Relaxed surfaces of Hf5Sc5Ge6 (Amm2)

Miller indices refer to the conventional cell with roughly a = 5.6 Å, b = 13.8 Å, c = 8.0 Å. A slab's termination, or an adsorbate's site, needn't be the most stable one. Unless it was free, the lattice is the bulk crystal's, which may come from another functional.

A (211) slab (24 Ge, 20 Hf and 20 Sc atoms), relaxed in r2SCAN with the first 28 atoms held:
64
Lattice="7.9723 0 0 0.032 14.9199 0 0 0 24.9539" pbc="T T F"
Sc 2.008 0.039 10.515
Sc 7.97 7.481 10.522
Hf 2.981 3.269 10.725
Hf 6.984 10.726 10.718
Ge 2.127 5.935 11.16
Sc 5.043 5.923 11.165
Sc 4.975 13.389 11.163
Ge 7.871 13.392 11.162
Hf 6.979 1.153 11.599
Hf 3.009 8.611 11.592
Hf 7.971 4.352 11.814
Sc 2.036 11.825 11.809
Ge 5.42 3.445 12.189
Ge 4.566 10.904 12.189
Ge 1.435 2.046 12.767
Ge 0.579 9.511 12.765
Sc 6.01 8.586 13.147
Sc 3.968 1.109 13.154
Hf 2.981 4.353 13.351
Hf 6.984 11.816 13.357
Sc 0.973 7.016 13.795
Ge 3.869 7.019 13.794
Sc 1.072 14.47 13.798
Ge 6.13 14.482 13.793
Hf 6.979 2.238 14.224
Hf 3.009 9.701 14.231
Sc 6.006 5.452 14.441
Hf 4 12.899 14.447
Ge 0.442 7.243 7.539
Ge 1.578 14.699 7.535
Sc 5.934 6.503 8.043
Hf 2.849 2.06 8.137
Hf 7.078 9.516 8.148
Sc 4.031 13.905 8.066
Ge 3.845 4.79 8.43
Ge 6.134 12.231 8.418
Sc 1.038 4.926 8.695
Sc 0.991 12.37 8.663
Hf 2.854 7.505 8.828
Hf 7.121 0.006 8.852
Sc 5.926 3.268 9.375
Hf 4.085 10.692 9.424
Ge 0.52 2.406 9.58
Ge 1.495 9.867 9.556
Ge 4.59 0.924 9.977
Ge 5.401 8.369 10.039
Ge 0.585 4.548 14.828
Ge 1.411 12.017 14.937
Ge 4.525 3.124 15.414
Ge 5.481 10.558 15.382
Sc 1.944 2.267 15.631
Sc 0.068 9.692 15.624
Hf 3.064 5.499 16.119
Hf 6.867 12.957 16.086
Sc 5.039 0.581 16.27
Sc 4.955 8.044 16.274
Ge 7.848 0.714 16.524
Ge 2.121 8.162 16.566
Hf 6.96 3.48 16.835
Hf 0.043 6.401 16.789
Hf 3.131 10.907 16.802
Sc 2 13.92 16.876
Ge 5.546 5.728 17.399
Ge 4.467 13.181 17.401
